Relaxed structures from a DFT study of the reaction OH* + CF3COOH → O2CCF3* + H2O (surface group's replacement) on hydroxylated rutile SnO2(110), with 4.7 terminal OH and 4.7 bridging OH per nm²

They can include metastable forms and reference structures, such as a clean host or a free molecule. Learned potentials proposed many of the starting structures, and made any amorphous part.

A slab (C2F3H23O109Sn48), relaxed in r2SCAN+rVV10 with the first 90 atoms held:
185
Lattice="11.7086 0 0 4.0184 10.9974 0 0 0 32.5" pbc="T T F"
H 0.828 0.143 6.004
H 3.453 1.976 6.006
H 6.062 3.806 6
H 8.692 5.643 6.003
H 11.317 7.475 6.007
H 13.927 9.304 6.001
O 2.922 1.295 6.444
O 5.537 3.125 6.444
O 8.164 4.962 6.444
O 10.786 6.794 6.445
O 13.402 8.622 6.445
O 4.319 10.459 6.444
H 6.565 1.755 6.693
H 9.187 3.588 6.692
H 11.807 5.422 6.694
H 2.718 7.256 6.695
H 5.341 9.089 6.694
H 7.963 10.921 6.693
O 7.095 1.01 7.107
O 9.716 2.843 7.107
O 12.337 4.676 7.109
O 3.249 6.51 7.108
O 5.871 8.343 7.108
O 8.492 10.176 7.108
O 9.669 0.12 8.24
O 12.29 1.953 8.241
O 3.202 3.786 8.242
O 5.824 5.619 8.24
O 8.445 7.452 8.241
O 11.066 9.284 8.242
Sn 2.659 1.777 8.392
Sn 5.279 3.61 8.392
Sn 7.901 5.443 8.391
Sn 10.522 7.275 8.392
Sn 13.143 9.109 8.392
Sn 4.056 10.942 8.392
Sn 8.5 1.793 8.464
Sn 11.122 3.626 8.466
Sn 2.034 5.459 8.466
Sn 4.655 7.292 8.465
Sn 7.277 9.125 8.466
Sn 9.898 10.958 8.466
O 4.719 1.633 8.638
O 7.339 3.466 8.635
O 9.961 5.299 8.638
O 12.582 7.132 8.639
O 3.494 8.965 8.635
O 6.116 10.798 8.637
O 7.262 0.776 9.745
O 9.883 2.609 9.745
O 12.504 4.442 9.746
O 3.417 6.274 9.745
O 6.038 8.107 9.745
O 8.659 9.94 9.746
O 11.658 0.071 10.449
O 2.571 1.904 10.45
O 5.192 3.738 10.449
O 7.813 5.571 10.449
O 10.434 7.403 10.45
O 13.055 9.236 10.45
Sn 1.314 0.911 11.747
O 5.114 1.058 11.712
Sn 3.936 2.744 11.747
O 7.735 2.891 11.712
Sn 6.556 4.577 11.747
O 10.356 4.724 11.713
Sn 9.178 6.41 11.747
O 12.977 6.557 11.713
Sn 11.799 8.243 11.747
O 3.89 8.39 11.713
Sn 14.42 10.076 11.748
O 6.511 10.223 11.714
Sn 7.173 0.905 11.802
Sn 9.794 2.737 11.802
Sn 12.415 4.57 11.802
Sn 3.328 6.403 11.802
Sn 5.949 8.236 11.802
Sn 8.57 10.069 11.803
O 9.226 0.759 11.857
O 11.847 2.592 11.857
O 2.76 4.425 11.858
O 5.381 6.258 11.858
O 8.002 8.091 11.858
O 10.623 9.924 11.857
O 2.657 1.782 13.054
O 5.278 3.615 13.054
O 7.899 5.448 13.054
O 10.52 7.281 13.055
O 13.141 9.114 13.055
O 4.054 10.947 13.054
O 7.123 0.972 13.847
O 9.746 2.806 13.846
O 12.372 4.639 13.847
O 3.281 6.466 13.849
O 5.902 8.302 13.847
O 8.525 10.135 13.849
O 9.644 0.163 15.049
Sn 11.698 0.014 15.102
Sn 2.608 1.849 15.101
O 12.264 1.993 15.052
Sn 5.23 3.682 15.102
O 3.177 3.83 15.063
Sn 7.852 5.515 15.098
O 5.797 5.661 15.053
Sn 10.474 7.348 15.098
O 8.419 7.497 15.051
Sn 13.095 9.183 15.102
O 11.039 9.33 15.058
Sn 5.843 0.013 15.157
O 4.666 1.698 15.184
Sn 8.467 1.842 15.151
O 7.287 3.528 15.186
Sn 11.089 3.677 15.15
O 9.91 5.362 15.181
Sn 13.711 5.515 15.164
O 12.532 7.199 15.179
Sn 4.621 7.341 15.15
O 3.444 9.026 15.185
Sn 7.244 9.176 15.151
O 6.066 10.859 15.185
O 7.209 0.848 16.447
O 9.828 2.684 16.447
O 12.453 4.516 16.444
O 5.972 8.202 16.447
O 3.36 6.378 16.466
O 8.582 10.044 16.462
O 7.769 5.631 17.149
O 10.399 7.466 17.148
O 11.629 0.108 17.158
O 2.534 1.932 17.162
O 5.147 3.792 17.163
O 13.038 9.289 17.163
O 12.931 6.612 18.24
O 5.083 1.126 18.285
O 7.681 2.943 18.275
O 10.308 4.782 18.255
Sn 3.9 2.78 18.437
Sn 6.533 4.616 18.43
Sn 9.155 6.451 18.427
Sn 11.777 8.28 18.431
O 3.89 8.459 18.403
O 6.441 10.252 18.403
Sn 1.269 0.958 18.451
Sn 7.131 0.964 18.503
Sn 9.75 2.802 18.504
Sn 12.367 4.644 18.5
Sn 3.282 6.466 18.537
Sn 5.928 8.265 18.496
Sn 8.524 10.134 18.524
Sn 14.397 10.121 18.458
O 9.197 0.794 18.63
O 11.827 2.648 18.622
O 2.736 4.452 18.64
O 5.356 6.279 18.612
O 7.996 8.125 18.571
O 10.603 9.951 18.657
O 11.676 0.047 19.775
O 2.68 1.744 19.801
O 5.291 3.596 19.803
O 7.932 5.409 19.781
O 10.553 7.241 19.787
O 13.169 9.066 19.803
H 3.182 0.996 20.235
H 8.467 4.674 20.203
H 11.078 6.499 20.211
H 13.693 8.306 20.216
H 5.769 2.912 20.318
O 9.505 3.296 20.449
O 12.119 5.13 20.448
O 6.917 1.343 20.481
O 2.922 6.91 20.464
O 8.195 10.546 20.469
H 4.46 10.553 20.54
O 6.055 8.189 20.56
H 8.953 2.633 20.886
H 11.616 4.444 20.909
H 2.348 6.233 20.853
H 9.011 10.824 20.903
H 7.292 0.665 21.052
C 6.032 9.038 21.508
O 5.344 10.045 21.635
F 8.046 7.991 22.27
C 6.961 8.648 22.685
F 7.356 9.722 23.369
F 6.284 7.844 23.524

A slab (C2F3H23O109Sn48), relaxed in r2SCAN+rVV10 with the first 90 atoms held:
185
Lattice="11.7086 0 0 4.0184 10.9974 0 0 0 32.5" pbc="T T F"
H 0.828 0.143 6.004
H 3.453 1.976 6.006
H 6.062 3.806 6
H 8.692 5.643 6.003
H 11.317 7.475 6.007
H 13.927 9.304 6.001
O 2.922 1.295 6.444
O 5.537 3.125 6.444
O 8.164 4.962 6.444
O 10.786 6.794 6.445
O 13.402 8.622 6.445
O 4.319 10.459 6.444
H 6.565 1.755 6.693
H 9.187 3.588 6.692
H 11.807 5.422 6.694
H 2.718 7.256 6.695
H 5.341 9.089 6.694
H 7.963 10.921 6.693
O 7.095 1.01 7.107
O 9.716 2.843 7.107
O 12.337 4.676 7.109
O 3.249 6.51 7.108
O 5.871 8.343 7.108
O 8.492 10.176 7.108
O 9.669 0.12 8.24
O 12.29 1.953 8.241
O 3.202 3.786 8.242
O 5.824 5.619 8.24
O 8.445 7.452 8.241
O 11.066 9.284 8.242
Sn 2.659 1.777 8.392
Sn 5.279 3.61 8.392
Sn 7.901 5.443 8.391
Sn 10.522 7.275 8.392
Sn 13.143 9.109 8.392
Sn 4.056 10.942 8.392
Sn 8.5 1.793 8.464
Sn 11.122 3.626 8.466
Sn 2.034 5.459 8.466
Sn 4.655 7.292 8.465
Sn 7.277 9.125 8.466
Sn 9.898 10.958 8.466
O 4.719 1.633 8.638
O 7.339 3.466 8.635
O 9.961 5.299 8.638
O 12.582 7.132 8.639
O 3.494 8.965 8.635
O 6.116 10.798 8.637
O 7.262 0.776 9.745
O 9.883 2.609 9.745
O 12.504 4.442 9.746
O 3.417 6.274 9.745
O 6.038 8.107 9.745
O 8.659 9.94 9.746
O 11.658 0.071 10.449
O 2.571 1.904 10.45
O 5.192 3.738 10.449
O 7.813 5.571 10.449
O 10.434 7.403 10.45
O 13.055 9.236 10.45
Sn 1.314 0.911 11.747
O 5.114 1.058 11.712
Sn 3.936 2.744 11.747
O 7.735 2.891 11.712
Sn 6.556 4.577 11.747
O 10.356 4.724 11.713
Sn 9.178 6.41 11.747
O 12.977 6.557 11.713
Sn 11.799 8.243 11.747
O 3.89 8.39 11.713
Sn 14.42 10.076 11.748
O 6.511 10.223 11.714
Sn 7.173 0.905 11.802
Sn 9.794 2.737 11.802
Sn 12.415 4.57 11.802
Sn 3.328 6.403 11.802
Sn 5.949 8.236 11.802
Sn 8.57 10.069 11.803
O 9.226 0.759 11.857
O 11.847 2.592 11.857
O 2.76 4.425 11.858
O 5.381 6.258 11.858
O 8.002 8.091 11.858
O 10.623 9.924 11.857
O 2.657 1.782 13.054
O 5.278 3.615 13.054
O 7.899 5.448 13.054
O 10.52 7.281 13.055
O 13.141 9.114 13.055
O 4.054 10.947 13.054
O 7.123 0.973 13.848
O 9.745 2.807 13.847
O 12.367 4.64 13.847
O 3.277 6.473 13.848
O 5.897 8.308 13.846
O 8.523 10.142 13.849
O 9.643 0.163 15.049
O 12.264 1.995 15.048
O 5.796 5.665 15.043
O 8.417 7.497 15.041
Sn 11.696 0.018 15.101
Sn 2.608 1.853 15.1
Sn 5.231 3.685 15.103
O 3.177 3.831 15.051
Sn 7.849 5.518 15.102
Sn 10.47 7.35 15.1
Sn 7.243 9.178 15.146
Sn 13.092 9.182 15.099
O 11.038 9.329 15.05
Sn 5.844 0.013 15.16
O 4.666 1.698 15.188
Sn 8.466 1.845 15.153
O 7.289 3.532 15.187
Sn 11.088 3.678 15.154
O 9.908 5.364 15.189
Sn 13.708 5.513 15.157
O 12.528 7.197 15.185
Sn 4.62 7.343 15.152
O 3.444 9.029 15.19
O 6.064 10.862 15.193
O 9.834 2.679 16.448
O 12.457 4.512 16.448
O 5.986 8.191 16.447
O 7.209 0.851 16.451
O 3.36 6.366 16.456
O 8.594 10.016 16.458
O 11.618 0.129 17.162
O 2.529 1.962 17.158
O 5.149 3.81 17.158
O 7.757 5.654 17.156
O 10.377 7.48 17.156
O 13.017 9.295 17.154
O 10.313 4.778 18.248
O 12.924 6.615 18.248
O 5.059 1.116 18.257
O 7.688 2.952 18.259
O 3.865 8.463 18.318
O 6.45 10.263 18.338
Sn 1.284 0.961 18.437
Sn 3.908 2.794 18.435
Sn 9.153 6.447 18.436
Sn 11.768 8.287 18.436
Sn 14.381 10.124 18.438
Sn 7.121 0.978 18.509
Sn 9.747 2.804 18.505
Sn 6.53 4.625 18.451
Sn 12.368 4.638 18.506
Sn 3.273 6.476 18.517
Sn 5.914 8.279 18.497
Sn 8.526 10.138 18.515
O 9.196 0.798 18.643
O 11.827 2.632 18.644
O 5.35 6.299 18.622
O 10.601 9.962 18.643
O 2.736 4.464 18.651
O 7.976 8.128 18.689
O 2.685 1.745 19.796
O 5.306 3.574 19.792
O 7.958 5.389 19.777
O 10.554 7.238 19.792
O 13.168 9.076 19.791
O 4.033 10.979 19.799
H 3.213 1.015 20.228
H 5.837 2.836 20.217
H 8.482 4.648 20.207
H 11.084 6.494 20.21
H 13.693 8.331 20.219
H 4.487 10.292 20.332
O 6.863 1.457 20.453
O 9.508 3.283 20.453
O 12.104 5.122 20.45
O 2.972 6.956 20.451
O 5.594 8.735 20.516
O 8.341 10.658 20.463
H 6.317 0.784 20.885
H 8.991 2.605 20.91
H 11.58 4.44 20.896
H 2.475 6.263 20.908
H 7.968 9.947 20.999
O 5.941 6.745 21.537
C 5.454 7.838 21.469
F 3.668 9.268 22.226
C 4.615 8.403 22.643
F 4.02 7.44 23.334
F 5.43 9.081 23.475

A slab (C2F3H23O109Sn48), relaxed in r2SCAN+rVV10 with the first 90 atoms held:
185
Lattice="11.7086 0 0 4.0184 10.9974 0 0 0 32.5" pbc="T T F"
H 0.828 0.143 6.003
H 3.453 1.976 6.006
H 6.062 3.806 6
H 8.692 5.643 6.003
H 11.317 7.475 6.007
H 13.927 9.304 6.001
O 2.922 1.295 6.444
O 5.537 3.125 6.444
O 8.164 4.962 6.444
O 10.786 6.794 6.445
O 13.402 8.622 6.445
O 4.319 10.459 6.444
H 6.565 1.755 6.693
H 9.187 3.588 6.692
H 11.807 5.422 6.694
H 2.718 7.256 6.695
H 5.341 9.089 6.694
H 7.963 10.921 6.693
O 7.095 1.01 7.107
O 9.716 2.843 7.107
O 12.337 4.676 7.109
O 3.249 6.51 7.108
O 5.871 8.343 7.108
O 8.492 10.176 7.108
O 9.669 0.12 8.24
O 12.29 1.953 8.241
O 3.202 3.786 8.242
O 5.824 5.618 8.24
O 8.445 7.452 8.241
O 11.066 9.284 8.242
Sn 2.659 1.777 8.392
Sn 5.279 3.61 8.392
Sn 7.901 5.443 8.391
Sn 10.522 7.275 8.392
Sn 13.143 9.109 8.392
Sn 4.056 10.942 8.392
Sn 8.5 1.793 8.464
Sn 11.122 3.626 8.466
Sn 2.034 5.459 8.466
Sn 4.655 7.292 8.465
Sn 7.277 9.125 8.466
Sn 9.898 10.958 8.466
O 4.719 1.633 8.638
O 7.339 3.466 8.635
O 9.961 5.299 8.638
O 12.582 7.132 8.638
O 3.494 8.965 8.635
O 6.116 10.798 8.637
O 7.262 0.776 9.745
O 9.883 2.609 9.745
O 12.504 4.442 9.746
O 3.417 6.274 9.746
O 6.038 8.107 9.745
O 8.659 9.94 9.746
O 11.658 0.071 10.449
O 5.192 3.738 10.449
O 7.813 5.57 10.449
O 2.571 1.904 10.45
O 10.434 7.403 10.45
O 13.056 9.236 10.45
Sn 1.314 0.911 11.747
O 5.114 1.058 11.712
Sn 3.936 2.744 11.747
O 7.735 2.891 11.712
Sn 6.556 4.577 11.747
O 10.356 4.724 11.713
Sn 9.178 6.41 11.747
O 12.977 6.557 11.713
Sn 11.799 8.243 11.747
O 3.89 8.39 11.713
Sn 14.42 10.076 11.748
O 6.511 10.223 11.714
Sn 7.173 0.904 11.802
Sn 9.794 2.737 11.802
Sn 12.415 4.57 11.802
Sn 3.328 6.403 11.802
Sn 5.949 8.236 11.802
Sn 8.57 10.069 11.802
O 9.226 0.759 11.857
O 11.847 2.592 11.857
O 2.76 4.425 11.858
O 5.381 6.258 11.858
O 8.002 8.091 11.858
O 10.623 9.924 11.857
O 2.657 1.782 13.054
O 5.278 3.615 13.054
O 7.899 5.448 13.054
O 10.52 7.28 13.054
O 13.141 9.114 13.054
O 4.054 10.947 13.054
O 7.124 0.971 13.847
O 9.746 2.805 13.846
O 12.37 4.639 13.847
O 3.279 6.468 13.849
O 5.901 8.303 13.845
O 8.527 10.137 13.847
O 12.265 1.994 15.05
O 5.797 5.662 15.049
O 8.418 7.496 15.046
Sn 11.698 0.016 15.103
O 9.644 0.161 15.052
Sn 2.607 1.85 15.103
Sn 5.231 3.681 15.1
O 3.176 3.83 15.06
Sn 7.852 5.515 15.099
Sn 4.621 7.34 15.149
Sn 10.473 7.349 15.1
Sn 7.245 9.176 15.144
Sn 13.096 9.182 15.101
O 11.04 9.329 15.058
Sn 5.844 0.012 15.159
O 4.665 1.696 15.181
Sn 8.467 1.843 15.154
O 7.289 3.53 15.182
Sn 11.089 3.677 15.152
O 9.91 5.363 15.184
Sn 13.71 5.514 15.162
O 12.531 7.197 15.18
O 3.447 9.027 15.186
O 6.067 10.86 15.185
O 7.204 0.855 16.448
O 9.834 2.681 16.447
O 12.453 4.518 16.447
O 5.977 8.2 16.445
O 3.357 6.382 16.463
O 8.586 10.025 16.457
O 11.632 0.111 17.16
O 2.53 1.939 17.165
O 5.149 3.792 17.152
O 7.765 5.641 17.152
O 10.393 7.467 17.153
O 13.041 9.281 17.161
O 5.057 1.109 18.263
O 7.69 2.95 18.26
O 10.31 4.776 18.257
O 12.933 6.613 18.258
Sn 3.906 2.785 18.434
Sn 6.531 4.613 18.434
Sn 9.157 6.443 18.431
Sn 11.775 8.283 18.435
O 3.889 8.465 18.414
O 6.446 10.251 18.392
Sn 1.277 0.953 18.456
Sn 7.119 0.976 18.507
Sn 9.751 2.797 18.507
Sn 12.368 4.639 18.505
Sn 3.282 6.466 18.529
Sn 5.928 8.268 18.49
Sn 8.532 10.13 18.517
Sn 14.387 10.13 18.451
O 9.183 0.797 18.624
O 11.831 2.64 18.629
O 2.736 4.454 18.641
O 5.357 6.282 18.599
O 7.991 8.123 18.633
O 10.609 9.957 18.631
O 11.673 0.048 19.776
O 2.688 1.744 19.806
O 5.309 3.571 19.788
O 7.935 5.405 19.786
O 10.553 7.238 19.791
O 13.168 9.073 19.799
H 3.211 1.017 20.241
H 5.84 2.829 20.21
H 8.46 4.664 20.21
H 11.083 6.495 20.212
H 13.69 8.34 20.238
O 6.857 1.453 20.452
O 9.503 3.284 20.452
O 12.11 5.121 20.452
O 2.983 6.892 20.471
H 4.255 10.439 20.546
O 8.367 10.626 20.472
O 5.99 8.224 20.571
H 6.305 0.78 20.877
H 8.993 2.601 20.911
H 11.587 4.44 20.899
H 2.44 6.207 20.888
H 8.025 9.896 21.002
C 5.137 8.433 21.504
O 4.38 9.384 21.647
F 5.435 6.149 22.15
C 5.216 7.373 22.63
F 4.112 7.353 23.37
F 6.254 7.694 23.433

A slab (C2F3H23O109Sn48), relaxed in r2SCAN+rVV10 with the first 90 atoms held:
185
Lattice="11.7086 0 0 4.0184 10.9974 0 0 0 32.5" pbc="T T F"
H 0.828 0.143 6.004
H 3.453 1.976 6.006
H 6.062 3.806 6
H 8.692 5.643 6.003
H 11.317 7.475 6.007
H 13.927 9.304 6.001
O 2.922 1.295 6.444
O 5.537 3.125 6.444
O 8.164 4.962 6.444
O 10.786 6.794 6.445
O 13.402 8.622 6.445
O 4.319 10.459 6.444
H 6.565 1.755 6.693
H 9.187 3.588 6.692
H 11.807 5.422 6.694
H 2.718 7.256 6.695
H 5.341 9.089 6.694
H 7.963 10.921 6.693
O 7.095 1.01 7.107
O 9.716 2.843 7.107
O 12.337 4.676 7.109
O 3.249 6.51 7.108
O 5.871 8.343 7.108
O 8.492 10.176 7.108
O 9.669 0.12 8.24
O 12.29 1.953 8.241
O 3.202 3.786 8.242
O 5.824 5.619 8.24
O 8.445 7.452 8.241
O 11.066 9.284 8.242
Sn 2.659 1.777 8.392
Sn 5.279 3.61 8.392
Sn 7.901 5.443 8.391
Sn 10.522 7.275 8.392
Sn 13.143 9.109 8.392
Sn 4.056 10.942 8.392
Sn 8.5 1.793 8.464
Sn 11.122 3.626 8.466
Sn 2.034 5.459 8.466
Sn 4.655 7.292 8.465
Sn 7.277 9.125 8.466
Sn 9.898 10.958 8.466
O 4.719 1.633 8.638
O 7.339 3.466 8.635
O 9.961 5.299 8.638
O 12.582 7.132 8.639
O 3.494 8.965 8.635
O 6.116 10.798 8.637
O 7.262 0.776 9.745
O 9.883 2.609 9.745
O 12.504 4.442 9.746
O 3.417 6.274 9.745
O 6.038 8.107 9.745
O 8.659 9.94 9.746
O 11.658 0.071 10.449
O 2.571 1.904 10.45
O 5.192 3.738 10.449
O 7.813 5.571 10.449
O 10.434 7.403 10.45
O 13.055 9.236 10.45
Sn 1.314 0.911 11.747
O 5.114 1.058 11.712
Sn 3.936 2.744 11.747
O 7.735 2.891 11.712
Sn 6.556 4.577 11.747
O 10.356 4.724 11.713
Sn 9.178 6.41 11.747
O 12.977 6.557 11.713
Sn 11.799 8.243 11.747
O 3.89 8.39 11.713
Sn 14.42 10.076 11.748
O 6.511 10.223 11.714
Sn 7.173 0.905 11.802
Sn 9.794 2.737 11.802
Sn 12.415 4.57 11.802
Sn 3.328 6.403 11.802
Sn 5.949 8.236 11.802
Sn 8.57 10.069 11.803
O 9.226 0.759 11.857
O 11.847 2.592 11.857
O 2.76 4.425 11.858
O 5.381 6.258 11.858
O 8.002 8.091 11.858
O 10.623 9.924 11.857
O 2.657 1.782 13.054
O 5.278 3.615 13.054
O 7.899 5.448 13.054
O 10.52 7.281 13.055
O 13.141 9.114 13.055
O 4.054 10.947 13.054
O 7.124 0.973 13.848
O 9.745 2.808 13.847
O 12.369 4.64 13.849
O 3.276 6.471 13.85
O 5.897 8.308 13.845
O 8.524 10.142 13.848
O 9.646 0.164 15.049
O 12.262 1.993 15.049
O 5.797 5.664 15.043
O 8.416 7.496 15.041
Sn 11.696 0.017 15.105
Sn 2.607 1.853 15.1
Sn 5.23 3.685 15.099
O 3.175 3.832 15.052
Sn 7.85 5.517 15.1
Sn 4.619 7.341 15.148
Sn 10.47 7.35 15.099
Sn 7.244 9.178 15.143
Sn 13.093 9.183 15.098
O 11.038 9.33 15.052
Sn 5.844 0.014 15.164
O 4.665 1.698 15.181
Sn 8.468 1.845 15.153
O 7.289 3.532 15.187
Sn 11.087 3.677 15.153
O 9.909 5.363 15.188
Sn 13.708 5.514 15.166
O 12.528 7.197 15.183
O 3.446 9.03 15.192
O 6.063 10.861 15.194
O 7.218 0.849 16.448
O 12.453 4.506 16.449
O 5.982 8.192 16.441
O 9.835 2.68 16.452
O 3.36 6.375 16.464
O 8.589 10.018 16.457
O 5.143 3.812 17.149
O 11.618 0.127 17.177
O 2.522 1.961 17.157
O 7.762 5.648 17.157
O 10.378 7.476 17.152
O 13.028 9.292 17.152
O 5.065 1.124 18.213
O 12.919 6.612 18.226
O 7.69 2.954 18.257
O 10.307 4.781 18.263
Sn 1.287 0.962 18.445
Sn 3.907 2.79 18.431
Sn 6.525 4.619 18.435
Sn 9.151 6.453 18.435
Sn 11.769 8.286 18.429
O 3.88 8.468 18.363
Sn 14.378 10.121 18.447
O 6.442 10.26 18.352
Sn 7.119 0.978 18.506
Sn 9.744 2.807 18.514
Sn 12.367 4.64 18.505
Sn 3.274 6.476 18.533
Sn 5.919 8.278 18.483
Sn 8.529 10.148 18.518
O 2.735 4.46 18.647
O 5.352 6.293 18.622
O 10.607 9.962 18.625
O 9.198 0.799 18.659
O 11.824 2.631 18.663
O 7.978 8.131 18.658
O 2.698 1.733 19.793
O 5.311 3.567 19.782
O 7.923 5.422 19.792
O 10.55 7.245 19.787
O 13.171 9.062 19.787
O 4.038 10.967 19.823
H 3.242 0.995 20.212
H 5.844 2.82 20.199
H 8.449 4.683 20.221
H 11.077 6.506 20.214
H 13.692 8.291 20.199
O 6.832 1.453 20.445
H 4.487 10.301 20.37
O 8.366 10.715 20.437
O 9.479 3.305 20.457
O 12.116 5.134 20.45
O 2.883 6.934 20.45
O 5.68 8.456 20.549
H 6.235 0.795 20.839
H 2.315 6.254 20.842
H 8.956 2.634 20.917
H 11.604 4.455 20.912
H 8.097 9.958 21.001
C 6.467 8.062 21.507
F 5.46 5.901 21.632
O 7.563 8.492 21.793
C 5.841 6.943 22.382
F 4.762 7.418 23.022
F 6.706 6.5 23.292
